Relaxed structures from a DFT study of EtOH adsorbed on fluorinated monoclinic HfO2(-111), with 18.3 F per nm²

They can include metastable forms and reference structures, such as a clean host or a free molecule. Learned potentials proposed many of the starting structures, and made any amorphous part.

A slab (C2F48H6Hf36O49), relaxed in r2SCAN+rVV10 with the first 48 atoms held:
141
Lattice="11.8704 0 0 -4.9449 11.0328 0 0 0 32" pbc="T T F"
F 9.338 1.95 5.002
F 3.736 5.632 5
F -1.868 9.308 5
F 0.893 5.012 5.549
F 6.496 1.331 5.55
F 7.156 8.689 5.55
F 2.478 2.905 5.79
F 8.741 6.584 5.793
F 3.136 10.257 5.793
F -0.059 2.375 5.91
F 6.208 6.051 5.912
F 0.603 9.726 5.913
F 7.902 3.656 6.112
F 2.297 7.333 6.113
F -3.308 11.009 6.113
F 10.588 0.273 6.436
F 4.982 3.952 6.436
F -0.624 7.63 6.437
O 4.238 0.622 6.831
Hf 9.644 2.478 6.787
O -1.368 4.301 6.831
Hf 4.039 6.155 6.787
O 4.898 7.978 6.832
Hf -1.566 9.832 6.787
Hf 6.326 0.195 7.047
Hf 0.721 3.875 7.045
Hf 6.986 7.552 7.046
Hf 3.796 2.488 7.232
Hf -1.809 6.166 7.234
Hf 4.457 9.844 7.234
F 8.348 0.873 7.5
F 2.743 4.551 7.499
F -2.862 8.229 7.502
Hf 0.484 0.349 7.714
Hf 6.749 4.027 7.713
Hf 1.143 7.705 7.713
F 1.806 2.053 7.871
O 5.873 2.157 7.941
F 8.072 5.729 7.873
O 0.267 5.835 7.941
F 2.467 9.407 7.875
O 6.533 9.512 7.942
O -0.677 2.062 8.205
O 5.588 5.74 8.205
O -0.017 9.419 8.206
O 8.494 3.226 8.455
O 2.889 6.904 8.455
O -2.716 10.583 8.455
O 3.809 2.911 9.189
O -1.792 6.584 9.175
O 4.475 10.276 9.164
O 6.596 0.211 9.487
O 1.012 3.887 9.516
O 7.265 7.556 9.481
O 0.213 0.255 9.818
O 6.473 3.93 9.821
O 0.876 7.6 9.817
Hf 5.491 1.986 10.132
Hf -0.116 5.656 10.112
Hf 6.169 9.326 10.085
O 4.863 7.779 10.246
O 4.21 0.417 10.286
Hf -0.279 2.325 10.31
O -1.399 4.099 10.264
Hf 5.977 5.993 10.293
Hf 0.367 9.668 10.28
Hf 8.532 3.469 10.514
O 4.023 5.363 10.54
Hf 2.935 7.154 10.486
O -1.583 9.039 10.507
Hf -2.685 10.819 10.507
O 9.646 1.688 10.55
Hf 8.351 0.135 10.701
Hf -2.846 7.481 10.729
Hf 2.775 3.778 10.761
O 1.77 1.842 11.007
O 8.032 5.526 10.979
O 2.421 9.209 10.972
O 7.257 1.91 11.337
O -3.975 9.252 11.335
O 1.644 5.58 11.374
O 5.081 10.198 11.623
O 4.425 2.841 11.713
O -1.148 6.557 11.662
O 6.02 6.299 12.329
O 0.378 9.852 12.338
O -0.215 2.647 12.357
O 8.886 3.721 12.619
O 3.254 7.388 12.592
O -2.339 11.009 12.583
O 3.031 10.967 12.832
F 0.123 0.089 12.906
O 2.375 3.598 12.943
O -3.246 7.309 12.859
F 6.422 3.758 12.956
Hf 1.492 1.736 13.097
Hf 7.741 5.454 13.06
Hf 2.138 9.123 13.065
F 0.809 7.385 13.17
F 5.577 1.17 13.322
F 6.144 8.601 13.315
F -0.107 5.019 13.455
Hf 2.03 5.617 13.552
Hf 5.079 10.647 13.562
Hf 7.592 1.909 13.732
Hf 4.505 3.292 13.745
Hf -1.232 6.993 13.674
Hf -3.697 9.312 13.705
O 4.056 5.2 13.769
O 9.687 1.505 13.859
Hf 4.868 7.026 14.045
O -1.65 8.896 13.96
Hf -0.739 10.664 13.996
Hf -1.384 3.352 14.06
F 3.335 1.669 14.244
F -2.428 5.475 14.381
F 3.907 9.148 14.354
F 0.381 2.192 14.708
F 6.571 5.789 14.677
F 1.036 9.575 14.681
F 2.777 7.021 14.892
F -3.031 10.856 14.858
F 6.015 2.745 15.003
F 8.434 3.317 14.957
F 6.371 10.261 15.018
F 7.575 0.702 15.217
F 1.628 4.764 15.247
F 7.996 8.168 15.214
F -0.324 6.832 15.348
F 4.41 0.05 15.84
O 3.815 3.636 15.834
F -1.066 3.828 15.86
H 2.979 4.146 15.887
F 5.179 7.472 15.851
H 2.296 1.521 16.746
H 4.709 2.106 16.874
C 3.955 2.86 17.074
C 2.634 2.257 17.474
H 1.863 3.021 17.595
H 4.333 3.56 17.822
H 2.754 1.746 18.43

A slab (C2F48H6Hf36O49), relaxed in r2SCAN+rVV10 with the first 48 atoms held:
141
Lattice="11.8704 0 0 -4.9449 11.0328 0 0 0 32" pbc="T T F"
F 9.338 1.95 5.002
F 3.736 5.632 5
F -1.868 9.308 5
F 0.893 5.012 5.549
F 6.496 1.331 5.55
F 7.156 8.689 5.55
F 2.478 2.905 5.79
F 8.741 6.584 5.793
F 3.136 10.257 5.793
F -0.059 2.375 5.91
F 6.208 6.051 5.912
F 0.603 9.726 5.913
F 7.902 3.656 6.112
F 2.297 7.333 6.113
F -3.308 11.009 6.113
F 10.588 0.273 6.436
F 4.982 3.952 6.436
F -0.624 7.63 6.437
O 4.238 0.622 6.831
Hf 9.644 2.478 6.787
O -1.368 4.301 6.831
Hf 4.039 6.155 6.787
O 4.898 7.978 6.832
Hf -1.566 9.832 6.787
Hf 6.326 0.195 7.047
Hf 0.721 3.875 7.045
Hf 6.986 7.552 7.046
Hf 3.796 2.488 7.232
Hf -1.809 6.166 7.234
Hf 4.457 9.844 7.234
F 8.348 0.873 7.5
F 2.743 4.551 7.499
F -2.862 8.229 7.502
Hf 0.484 0.349 7.714
Hf 6.749 4.027 7.713
Hf 1.143 7.705 7.713
F 1.806 2.053 7.871
O 5.873 2.157 7.941
F 8.072 5.729 7.873
O 0.267 5.835 7.941
F 2.467 9.407 7.875
O 6.533 9.512 7.942
O -0.677 2.062 8.205
O 5.588 5.74 8.205
O -0.017 9.419 8.206
O 8.494 3.226 8.455
O 2.889 6.904 8.455
O -2.716 10.583 8.455
O 3.81 2.911 9.188
O -1.792 6.584 9.175
O 4.475 10.275 9.165
O 6.596 0.211 9.487
O 1.011 3.888 9.515
O 7.265 7.556 9.48
O 0.213 0.254 9.818
O 6.473 3.93 9.821
O 0.876 7.6 9.817
Hf 5.491 1.984 10.13
Hf -0.115 5.656 10.111
Hf 6.169 9.326 10.085
O 4.863 7.779 10.247
O 4.21 0.417 10.284
Hf -0.28 2.324 10.309
O -1.399 4.099 10.264
Hf 5.977 5.993 10.293
Hf 0.366 9.669 10.282
O 9.646 1.687 10.549
Hf 8.532 3.468 10.513
O 4.024 5.364 10.539
Hf 2.935 7.155 10.488
O -1.583 9.037 10.508
Hf -2.685 10.818 10.508
Hf 8.352 0.134 10.702
Hf -2.846 7.481 10.729
Hf 2.775 3.78 10.758
O 1.77 1.841 11.003
O 8.033 5.525 10.979
O 2.419 9.21 10.974
O 7.257 1.908 11.337
O -3.975 9.251 11.335
O 1.645 5.581 11.373
O 5.083 10.198 11.625
O 4.423 2.839 11.708
O -1.148 6.555 11.662
O 6.024 6.302 12.329
O 0.376 9.858 12.34
O -0.218 2.646 12.355
O 8.886 3.717 12.62
O 3.254 7.393 12.594
O -2.341 11.009 12.585
O 3.033 10.967 12.834
F 0.127 0.087 12.91
O 2.374 3.598 12.936
F 6.421 3.759 12.944
O -3.244 7.308 12.86
Hf 1.491 1.738 13.091
Hf 7.743 5.453 13.06
Hf 2.134 9.126 13.067
F 0.811 7.385 13.166
F 5.573 1.173 13.324
F 6.144 8.599 13.318
F -0.104 5.015 13.455
Hf 2.028 5.614 13.555
Hf 5.082 10.643 13.564
Hf 7.594 1.909 13.727
Hf 4.506 3.291 13.737
O 4.057 5.2 13.747
Hf -1.228 6.99 13.672
Hf -3.694 9.309 13.712
O 9.688 1.501 13.862
Hf 4.867 7.023 14.04
O -1.645 8.891 13.963
Hf -0.744 10.668 14.007
Hf -1.383 3.348 14.06
F 3.325 1.674 14.239
F -2.426 5.474 14.381
F 3.907 9.146 14.359
F 0.382 2.187 14.705
F 6.569 5.777 14.676
F 1.03 9.57 14.685
F 2.778 7.01 14.895
F -3.004 10.834 14.87
F 6.021 2.756 14.995
F 8.436 3.315 14.958
F 6.381 10.257 15.018
F 7.57 0.705 15.215
F 1.644 4.741 15.245
F 7.996 8.156 15.215
F -0.31 6.82 15.342
F 4.439 0.094 15.837
O 3.831 3.628 15.828
F -1.065 3.828 15.859
H 2.985 4.113 15.915
F 5.175 7.451 15.853
H 4.721 2.124 16.916
C 4.237 3.073 17.126
H 6.052 4.219 17.249
H 3.318 2.88 17.68
C 5.145 4.047 17.83
H 4.649 5.005 17.995
H 5.433 3.638 18.8

A slab (C2F48H6Hf36O49), relaxed in r2SCAN+rVV10 with the first 48 atoms held:
141
Lattice="11.8704 0 0 -4.9449 11.0328 0 0 0 32" pbc="T T F"
F 9.338 1.95 5.002
F 3.736 5.632 5
F -1.868 9.308 5
F 0.893 5.012 5.549
F 6.496 1.331 5.55
F 7.156 8.689 5.55
F 2.478 2.905 5.79
F 8.741 6.584 5.793
F 3.136 10.257 5.793
F -0.059 2.375 5.91
F 6.208 6.051 5.912
F 0.603 9.726 5.913
F 7.902 3.656 6.112
F 2.297 7.333 6.113
F -3.308 11.009 6.113
F 10.588 0.273 6.436
F 4.982 3.952 6.436
F -0.624 7.63 6.437
O 4.238 0.622 6.831
Hf 9.644 2.478 6.787
O -1.368 4.301 6.831
Hf 4.039 6.155 6.787
O 4.898 7.978 6.832
Hf -1.566 9.832 6.787
Hf 6.326 0.195 7.047
Hf 0.721 3.875 7.045
Hf 6.986 7.552 7.046
Hf 3.796 2.488 7.232
Hf -1.809 6.166 7.234
Hf 4.457 9.844 7.234
F 8.348 0.873 7.5
F 2.743 4.551 7.499
F -2.862 8.229 7.502
Hf 0.484 0.349 7.714
Hf 6.749 4.027 7.713
Hf 1.143 7.705 7.713
F 1.806 2.053 7.871
O 5.873 2.157 7.941
F 8.072 5.729 7.873
O 0.267 5.835 7.941
F 2.467 9.407 7.875
O 6.533 9.512 7.942
O -0.677 2.062 8.205
O 5.588 5.74 8.205
O -0.017 9.419 8.206
O 8.494 3.226 8.455
O 2.889 6.904 8.455
O -2.716 10.583 8.455
O 3.81 2.911 9.188
O -1.793 6.584 9.175
O 4.475 10.276 9.164
O 6.596 0.211 9.488
O 1.011 3.887 9.515
O 7.264 7.556 9.481
O 0.213 0.255 9.818
O 6.473 3.93 9.821
O 0.876 7.6 9.816
Hf 5.491 1.985 10.131
Hf -0.116 5.656 10.111
Hf 6.169 9.326 10.085
O 4.864 7.778 10.247
O 4.21 0.417 10.285
Hf -0.28 2.324 10.309
O -1.399 4.099 10.264
Hf 5.977 5.993 10.294
Hf 0.367 9.668 10.281
O 9.646 1.687 10.55
Hf 8.532 3.469 10.514
O 4.023 5.363 10.539
Hf 2.935 7.154 10.486
O -1.583 9.038 10.507
Hf -2.685 10.819 10.508
Hf 8.351 0.134 10.702
Hf -2.846 7.481 10.729
Hf 2.775 3.778 10.758
O 1.77 1.842 11.004
O 8.032 5.526 10.979
O 2.421 9.208 10.973
O 7.256 1.909 11.338
O -3.975 9.252 11.335
O 1.644 5.58 11.373
O 5.083 10.199 11.624
O 4.423 2.841 11.711
O -1.149 6.556 11.661
O 6.019 6.296 12.33
O 0.379 9.854 12.339
O -0.217 2.645 12.357
O 8.887 3.72 12.618
O 3.254 7.384 12.592
O -2.339 11.012 12.584
O 3.032 10.966 12.834
F 0.125 0.089 12.909
O 2.375 3.599 12.94
O -3.247 7.307 12.86
F 6.422 3.756 12.957
Hf 1.492 1.738 13.093
Hf 7.741 5.453 13.061
Hf 2.138 9.122 13.066
F 0.808 7.385 13.166
F 5.574 1.171 13.323
F 6.145 8.599 13.315
F -0.106 5.018 13.454
Hf 2.03 5.618 13.55
Hf 5.081 10.646 13.562
Hf 7.591 1.907 13.734
Hf 4.504 3.289 13.743
Hf -1.231 6.991 13.672
Hf -3.696 9.311 13.71
O 4.055 5.198 13.778
O 9.686 1.504 13.863
Hf 4.868 7.024 14.047
O -1.649 8.894 13.957
Hf -0.74 10.664 13.999
Hf -1.385 3.351 14.059
F 3.33 1.67 14.248
F -2.427 5.474 14.381
F 3.909 9.146 14.354
F 0.388 2.195 14.709
F 6.573 5.791 14.678
F 1.036 9.57 14.681
F 2.771 7.024 14.89
F -3.022 10.848 14.863
F 6.011 2.745 15.005
F 8.431 3.318 14.956
F 6.375 10.258 15.018
F 7.572 0.701 15.219
F 1.625 4.766 15.247
F 7.998 8.164 15.216
F -0.321 6.83 15.345
F 4.42 0.051 15.839
O 3.802 3.629 15.829
F -1.07 3.826 15.859
H 2.965 4.143 15.865
F 5.176 7.468 15.854
H 3.073 1.998 16.898
H 4.815 2.288 16.997
C 3.84 2.765 17.015
C 3.625 3.61 18.243
H 2.649 4.099 18.22
H 4.401 4.371 18.333
H 3.659 2.973 19.127
